Relaxed point defects in TiNb15Ge12Si4Co16 (R3m)

Each is one defect in a periodic cell, named by the atoms that it adds and removes. Nearby atoms may have rearranged, and its site needn't be the most stable one. Unless it was free, the lattice is the bulk crystal's, which may come from another functional.

One Ti vacancy (Co16Ge12Nb15Si4, net moment 1 μB), relaxed in r2SCAN:
47
Lattice="7.9883 -4.612 -3.2625 -7.9883 -4.612 -3.2625 0 9.2241 -3.2625" pbc="T T T"
Ge -1.981 -1.144 -8.162
Ge 1.981 -1.144 -8.162
Ge 0 2.287 -8.162
Co -1.982 -3.488 -7.337
Co 1.982 -3.488 -7.337
Co -4.012 0.028 -7.337
Co 0 0 -7.341
Co 4.012 0.028 -7.337
Co -2.03 3.46 -7.337
Co 2.03 3.46 -7.337
Nb 0 -2.308 -6.535
Nb -1.999 1.154 -6.535
Nb 1.999 1.154 -6.535
Ge -2.002 -3.465 -4.892
Ge 2.002 -3.465 -4.892
Ge -4.001 -0.001 -4.892
Si 0 0 -4.929
Ge 4.001 -0.001 -4.892
Ge -2 3.466 -4.892
Ge 2 3.466 -4.892
Co -4.009 -2.315 -4.07
Co 0 -2.273 -4.072
Co 4.009 -2.315 -4.07
Co -1.968 1.136 -4.072
Co 1.968 1.136 -4.072
Co 0 4.629 -4.07
Nb 0 -4.612 -3.264
Nb -1.946 -1.124 -3.264
Nb 1.946 -1.124 -3.264
Nb 0 2.247 -3.264
Nb -3.994 2.306 -3.264
Nb 3.994 2.306 -3.264
Nb -4.035 -4.582 -3.247
Nb 4.035 -4.582 -3.247
Nb -5.986 -1.204 -3.247
Nb 5.986 -1.204 -3.247
Nb -1.95 5.786 -3.247
Nb 1.95 5.786 -3.247
Si 0 -2.331 -1.65
Si -2.019 1.165 -1.65
Si 2.019 1.165 -1.65
Ge -3.94 -2.275 -1.612
Ge 3.94 -2.275 -1.612
Ge 0 4.55 -1.612
Co -1.853 -1.07 -0.823
Co 1.853 -1.07 -0.823
Co 0 2.139 -0.823

One Nb vacancy (Co16Ge12Nb14Si4Ti), relaxed in r2SCAN:
47
Lattice="7.9883 -4.612 -3.2625 -7.9883 -4.612 -3.2625 0 9.2241 -3.2625" pbc="T T T"
Ge -1.946 -1.139 -8.17
Ge 1.926 -1.079 -8.123
Co -1.968 -3.467 -7.301
Co 2 -3.406 -7.325
Co 3.978 0.021 -7.325
Co -3.851 0.081 -7.288
Co -1.966 3.345 -7.288
Co 2.048 3.488 -7.301
Co -0.092 0.087 -7.193
Nb -3.932 -2.299 -6.48
Nb -0.02 -2.275 -6.469
Nb -5.956 1.231 -6.492
Nb 1.989 1.205 -6.469
Nb -4.015 4.593 -6.492
Nb 0.054 4.605 -6.48
Ge -3.979 -6.893 -4.903
Ge 0.043 -6.919 -4.908
Si -5.984 -3.455 -4.873
Ge -1.973 -3.533 -4.851
Ge 2.03 -3.444 -4.883
Ge -7.959 0.023 -4.884
Ge -3.982 0.01 -4.871
Ge 4.026 0.014 -4.883
Ge -1.971 3.494 -4.871
Ge 2.102 3.526 -4.851
Si 0.057 0.001 -4.841
Co -1.929 1.147 -4.172
Co -6.013 -5.719 -4.067
Co -3.992 -2.347 -4.076
Co 4.079 -2.321 -4.124
Co 0.066 4.681 -4.076
Co 0.019 -2.295 -4.032
Co 2.026 1.181 -4.032
Nb 4.088 -4.572 -3.278
Nb -5.972 -1.153 -3.261
Nb -1.957 -1.16 -3.284
Nb 6.033 -1.205 -3.278
Nb -3.977 2.33 -3.292
Nb 0.055 2.325 -3.284
Nb -1.959 5.799 -3.261
Nb 2.015 -1.13 -3.238
Si -1.941 1.154 -1.695
Ge -3.97 -2.292 -1.621
Si 0.029 -2.264 -1.611
Co -1.942 -1.107 -0.871
Co 0.017 2.286 -0.871
Ti -0.018 0.044 -0.032

One Co vacancy (Co15Ge12Nb15Si4Ti), relaxed in r2SCAN:
47
Lattice="7.9883 -4.612 -3.2625 -7.9883 -4.612 -3.2625 0 9.2241 -3.2625" pbc="T T T"
Ge -1.976 -1.11 -8.181
Ge 1.961 -1.154 -8.15
Co 1.978 -3.458 -7.337
Co -0.007 -0.024 -7.269
Co 4.005 0.002 -7.325
Co 1.995 3.454 -7.34
Nb -0.127 -2.365 -6.565
Nb 1.974 1.149 -6.52
Nb -1.986 1.155 -6.501
Nb -4.026 4.601 -6.524
Nb 0.011 4.618 -6.511
Nb 6.005 1.169 -6.381
Ge -0.019 -6.939 -4.918
Ge -2 -3.462 -4.858
Ge 1.983 -3.452 -4.908
Si 6.015 -3.457 -4.867
Ge -4.001 -0.027 -4.907
Si 0.001 -0.027 -4.897
Ge 3.968 -0.022 -4.903
Ge 2.012 3.45 -4.877
Ge -1.996 3.483 -4.881
Ge -3.978 6.901 -4.882
Si -0.018 6.931 -4.868
Co -1.995 -5.762 -4.095
Co -4.028 -2.338 -4.113
Co -0.007 -2.278 -4.067
Co 4.049 -2.319 -4.091
Co -1.968 1.132 -4.051
Co 4.004 4.586 -4.075
Co -0.012 4.663 -4.08
Co 1.986 1.135 -4.047
Nb 4.003 -4.61 -3.281
Nb -5.991 -1.182 -3.261
Nb 6.001 -1.038 -3.322
Nb 4.104 2.224 -3.306
Nb -3.981 2.282 -3.266
Nb 0 2.273 -3.261
Nb 1.998 5.786 -3.28
Nb 1.972 -1.156 -3.242
Nb -1.984 -1.136 -3.242
Ge 4.016 -2.305 -1.647
Si 1.991 1.146 -1.635
Ge 0.028 4.594 -1.645
Co -1.972 -1.157 -0.83
Co 1.973 -1.143 -0.842
Co -0.013 2.287 -0.841
Ti 0.014 0.003 -0.031

One Ge vacancy (Co16Ge11Nb15Si4Ti, net moment 2.8 μB), relaxed in r2SCAN:
47
Lattice="7.9883 -4.612 -3.2625 -7.9883 -4.612 -3.2625 0 9.2241 -3.2625" pbc="T T T"
Ge 0.006 -4.587 -8.151
Ge 3.975 2.288 -8.151
Co 1.947 -1.124 -8.145
Ge -3.951 2.281 -8.131
Co -1.975 -3.453 -7.339
Co 1.972 -3.417 -7.334
Co -3.941 -0.008 -7.343
Co 3.945 0 -7.334
Co -1.964 3.416 -7.343
Co 2.003 3.437 -7.339
Nb -1.756 1.014 -6.586
Nb -4 -2.322 -6.51
Nb -0.005 -2.164 -6.546
Nb 1.872 1.086 -6.546
Nb 0.01 4.625 -6.51
Ge 0.025 -6.903 -4.937
Ge -1.982 -3.476 -4.902
Ge 1.992 -3.46 -4.905
Ge -3.97 0.02 -4.922
Ge 3.992 0.004 -4.905
Ge -2.002 3.428 -4.922
Ge 5.991 3.429 -4.937
Ge 2.019 3.454 -4.902
Si 0.021 -0.012 -4.788
Co -4.029 -2.334 -4.099
Co 0.009 -2.276 -4.071
Co 4.042 -2.334 -4.1
Co -1.942 1.121 -4.094
Co 1.975 1.13 -4.071
Co 0.007 4.656 -4.099
Nb -4.018 -4.623 -3.272
Nb 4.02 -4.607 -3.286
Nb -5.978 -1.17 -3.29
Nb -1.998 -1.165 -3.259
Nb 6 -1.179 -3.286
Nb -3.982 2.299 -3.263
Nb 0.01 2.313 -3.259
Nb -1.976 5.762 -3.29
Nb 1.994 5.791 -3.272
Nb 2.017 -1.165 -3.249
Si 0.004 -2.276 -1.626
Si -1.963 1.133 -1.642
Si 1.973 1.135 -1.626
Co -1.962 -1.141 -0.856
Co 0.007 2.269 -0.856
Co 1.949 -1.126 -0.824
Ti -0.001 0 -0.001

One Si vacancy (Co16Ge12Nb15Si3Ti, net moment 1.3 μB), relaxed in r2SCAN:
47
Lattice="7.9883 -4.612 -3.2625 -7.9883 -4.612 -3.2625 0 9.2241 -3.2625" pbc="T T T"
Ti 0 0 -9.679
Ge 0 -4.579 -8.127
Ge -3.966 2.29 -8.127
Ge 3.966 2.29 -8.127
Co -1.989 -3.442 -7.328
Co 1.989 -3.442 -7.328
Co -3.975 -0.001 -7.328
Co 3.975 -0.001 -7.328
Co -1.987 3.443 -7.328
Co 1.987 3.443 -7.328
Nb 0 -2.12 -6.556
Nb -1.836 1.06 -6.556
Nb 1.836 1.06 -6.556
Nb -4.019 -2.32 -6.497
Nb 4.019 -2.32 -6.497
Nb 0 4.641 -6.497
Ge 0 -6.894 -4.903
Ge -1.983 -3.454 -4.903
Ge 1.983 -3.454 -4.903
Ge -3.983 0.01 -4.903
Co 0 0 -4.906
Ge 3.983 0.01 -4.903
Ge -5.97 3.447 -4.903
Ge -2 3.444 -4.903
Ge 2 3.444 -4.903
Ge 5.97 3.447 -4.903
Co -4.036 -2.33 -4.081
Co 0 -2.267 -4.068
Co 4.036 -2.33 -4.081
Co -1.963 1.134 -4.068
Co 1.963 1.134 -4.068
Co 0 4.661 -4.081
Nb -4.004 -4.605 -3.27
Nb 4.004 -4.605 -3.27
Nb -5.99 -1.165 -3.27
Nb 5.99 -1.165 -3.27
Nb -1.986 5.77 -3.27
Nb 1.986 5.77 -3.27
Nb -2.008 -1.159 -3.225
Nb 2.008 -1.159 -3.225
Nb 0 2.318 -3.225
Si 0 -2.255 -1.602
Si -1.953 1.128 -1.602
Si 1.953 1.128 -1.602
Co -1.963 -1.133 -0.825
Co 1.963 -1.133 -0.825
Co 0 2.267 -0.825
